Relaxed surfaces of W3Ta4Nb2 (I4/mmm)

Miller indices refer to the conventional cell with roughly a = 3.2 Å, c = 29.2 Å. A slab's termination, or an adsorbate's site, needn't be the most stable one. Unless it was free, the lattice is the bulk crystal's, which may come from another functional.

A (001) slab (2 Nb, 4 Ta and 3 W atoms), relaxed in r2SCAN:
9
Lattice="3.2451 0 0 0 3.2451 0 0 0 27.9241" pbc="T T F"
Nb 0 0 7.528
Ta 1.623 1.623 9.149
W 0 0 10.715
Ta 1.623 1.623 12.368
W 0 0 13.962
Ta 1.623 1.623 15.556
W 0 0 17.209
Ta 1.623 1.623 18.775
Nb 0 0 20.396

A (110) slab (10 Nb, 20 Ta and 15 W atoms), relaxed in r2SCAN:
45
Lattice="4.5892 0 0 -2.2946 14.6852 0 0 0 24.0785" pbc="T T F"
W 0 0 7.538
Ta 2.294 1.584 7.539
W 0 3.185 7.538
Ta 2.295 4.737 7.525
Nb 0 6.506 7.45
Nb 2.295 8.179 7.45
Ta 0 9.948 7.525
W 2.295 11.5 7.538
Ta 0 13.101 7.539
W 2.294 3.227 9.749
Ta 0 4.818 9.733
Nb 2.295 6.522 9.7
Nb 0 8.163 9.7
Ta 2.295 9.867 9.733
W 0 11.458 9.749
W 2.295 0 9.762
Ta 0 1.607 9.769
Ta 2.295 13.078 9.769
W 0 0 12.039
Ta 2.294 1.614 12.039
W 0 3.247 12.039
Ta 2.294 4.829 12.039
Nb 0 6.527 12.039
Nb 2.294 8.158 12.039
Ta 0.001 9.856 12.039
W 2.295 11.438 12.039
Ta 0 13.071 12.039
W 2.295 0 14.317
Ta 0 1.607 14.309
W 2.294 3.227 14.329
Ta 0 4.818 14.346
Ta 2.295 9.867 14.346
W 0 11.458 14.329
Ta 2.295 13.078 14.309
Nb 2.295 6.522 14.378
Nb 0 8.163 14.378
W 0 0 16.541
Ta 2.294 1.584 16.539
W 0 3.185 16.54
W 2.295 11.5 16.54
Ta 0 13.101 16.539
Ta 2.295 4.737 16.554
Nb 0 6.506 16.628
Nb 2.295 8.179 16.628
Ta 0 9.948 16.554

A (109) slab (10 Nb, 20 Ta and 15 W atoms), relaxed in r2SCAN:
45
Lattice="3.2451 0 0 -1.6225 20.7099 0 0 0 24.2404" pbc="T T F"
Nb 1.626 16.269 7.512
Nb -0.002 18.564 7.468
Ta -0.002 0.262 7.586
W 1.622 2.459 7.603
Ta 0 4.719 7.629
W 1.623 6.971 7.638
Ta 0 9.208 7.638
W 1.624 11.511 7.639
Ta 0.001 13.702 7.568
Nb 0 16.251 9.72
W 1.622 0.161 9.795
Ta 0 2.436 9.849
Ta 0.001 11.496 9.832
Nb 1.623 13.868 9.783
Ta 1.622 18.601 9.781
W 1.623 4.702 9.857
Ta 0 6.962 9.879
W 1.623 9.227 9.87
Ta 0 0.125 12.089
W 1.623 2.405 12.12
Nb -0.001 13.94 12.064
Ta 1.622 16.312 12.081
W -0.001 18.561 12.056
Ta 0 4.684 12.151
W 1.623 6.958 12.184
Ta 0.001 9.207 12.159
Nb 1.623 11.58 12.176
W 1.622 0.108 14.383
Ta 0 2.374 14.392
W 1.624 4.648 14.446
Ta 1.622 14.023 14.409
W -0.001 16.292 14.371
Ta 1.622 18.557 14.361
Ta 0.001 6.919 14.46
Nb 1.622 9.268 14.52
Nb -0.001 11.651 14.457
Ta 0 0.091 16.611
W 1.623 2.351 16.637
W -0.001 14.008 16.602
Ta 1.622 16.311 16.603
W 0 18.548 16.602
Ta 0.002 4.548 16.654
Nb -0.003 9.251 16.729
Ta 1.621 11.818 16.673
Nb 1.624 6.955 16.772

A (107) slab (8 Nb, 16 Ta and 12 W atoms), relaxed in r2SCAN:
36
Lattice="3.2451 0 0 -1.6225 18.5649 0 0 0 24.9005" pbc="T T F"
Nb 0 4.946 7.561
Ta 1.623 2.649 7.828
W 0 0.461 8.201
Ta 0 16.797 8.484
W 1.623 14.609 8.738
Ta 0 12.402 8.97
W 1.623 10.174 9.167
Ta 0 7.997 9.371
Nb 1.623 5.505 9.571
Nb 0 3.132 10.021
Ta 1.623 0.761 10.385
W 1.623 17.092 10.724
Ta 0 14.858 10.985
W 1.623 12.621 11.195
Ta 0 10.378 11.412
W 1.623 8.131 11.599
Ta 0 5.879 11.91
Nb 1.623 3.505 12.242
Nb 0 1.163 12.658
Ta 0 17.353 12.99
W 1.623 15.101 13.302
Ta 0 12.855 13.488
W 1.623 10.611 13.705
Ta 0 8.375 13.915
W 1.623 6.141 14.176
Ta 0 3.906 14.516
Nb 1.623 1.536 14.88
Nb 1.623 17.728 15.329
Ta 0 15.235 15.529
W 1.623 13.059 15.733
Ta 0 10.831 15.93
W 1.623 8.623 16.162
Ta 0 6.436 16.416
W 1.623 4.207 16.699
Ta 0 2.019 17.072
Nb 0 18.287 17.34
